Relaxed structures from a DFT study of the aqueous cleavage of the Ge-O bond of GeH2(SiH3)-OH (a cluster model of SiGe) by F⁻; 3 further explicit waters

They can include metastable forms and fragments. Learned potentials proposed many of the starting structures.

The reactants' complex (1 F, 1 Ge, 12 H, 4 O and 1 Si atoms, charge -1, singlet), relaxed in B3LYP-D4 in a continuum of water:
19
pbc="F F F"
Si -2.049 0.012 -0.419
Ge -0.848 1.823 0.595
O 0.682 1.194 1.364
F 2.148 -0.004 -0.394
O 1.231 -2.365 0.123
O 1.266 0.863 -2.676
O 0.245 -1.302 2.548
H -1.184 -0.691 -1.4
H -3.242 0.545 -1.13
H -2.498 -0.956 0.613
H -0.449 2.914 -0.424
H -1.605 2.46 1.776
H 1.275 0.765 0.679
H 1.59 -1.464 -0.127
H 0.523 -2.538 -0.515
H 0.433 0.394 -2.827
H 1.593 0.519 -1.799
H 0.534 -1.802 1.753
H 0.357 -0.367 2.259

The products' complex (1 F, 1 Ge, 12 H, 4 O and 1 Si atoms, charge -1, singlet), relaxed in B3LYP-D4 in a continuum of water:
19
pbc="F F F"
Si 1.427 -0.786 -1.107
Ge 1.171 0.598 0.818
O -2.563 -0.512 -0.315
F 1.27 -1.377 1.791
O 0.904 2.335 -0.022
O -1.184 -2.139 1.546
O -1.4 1.873 -1.3
H 2.717 -1.523 -1.028
H 1.44 0.011 -2.365
H 0.329 -1.78 -1.208
H 2.432 0.938 1.635
H -0.16 0.708 1.571
H -1.996 -0.998 0.323
H 1.629 2.558 -0.624
H -0.543 2.125 -0.852
H -1.173 -3.025 1.155
H -0.219 -1.889 1.65
H -2.067 0.293 -0.581
H -2.016 2.59 -1.089

An intermediate (1 F, 1 Ge, 12 H, 4 O and 1 Si atoms, charge -1, singlet), relaxed in B3LYP-D4 in a continuum of water:
19
pbc="F F F"
Si 1.33 1.446 -0.144
Ge 0.602 -0.208 1.413
O 1.612 -1.752 0.79
F -0.7 1.465 2.013
O 0.53 -2.03 -1.644
O -2.607 1.227 0.293
O -1.859 -0.517 -1.801
H 2.397 0.927 -1.044
H 0.208 1.919 -0.993
H 1.885 2.616 0.586
H -0.727 -0.954 1.247
H 1.158 -0.143 2.847
H 2.563 -1.57 0.757
H 0.277 -2.957 -1.764
H 0.981 -1.997 -0.753
H -2.737 2.096 -0.115
H -1.881 1.364 0.97
H -2.018 0.059 -1.021
H -1.017 -0.993 -1.636

An intermediate (1 F, 1 Ge, 12 H, 4 O and 1 Si atoms, charge -1, singlet), relaxed in B3LYP-D4 in a continuum of water:
19
pbc="F F F"
Si 0.003 -1.678 -1.099
Ge -1.792 -1.231 0.411
O -0.203 -0.275 1.794
F -3.195 -1.954 -0.651
O -0.891 2.423 -0.983
O 3.137 0.811 -0.46
O 0.954 1.657 0.734
H 0.469 -0.42 -1.733
H 1.138 -2.288 -0.36
H -0.434 -2.616 -2.165
H -2.41 0.169 0.51
H -2.024 -2.163 1.609
H 0.476 -0.901 2.086
H 2.825 0.461 -1.307
H -1.621 1.807 -0.826
H 2.3 1.148 -0.001
H 1.134 2.344 1.392
H 0.317 0.559 1.367
H -0.184 2.146 -0.316
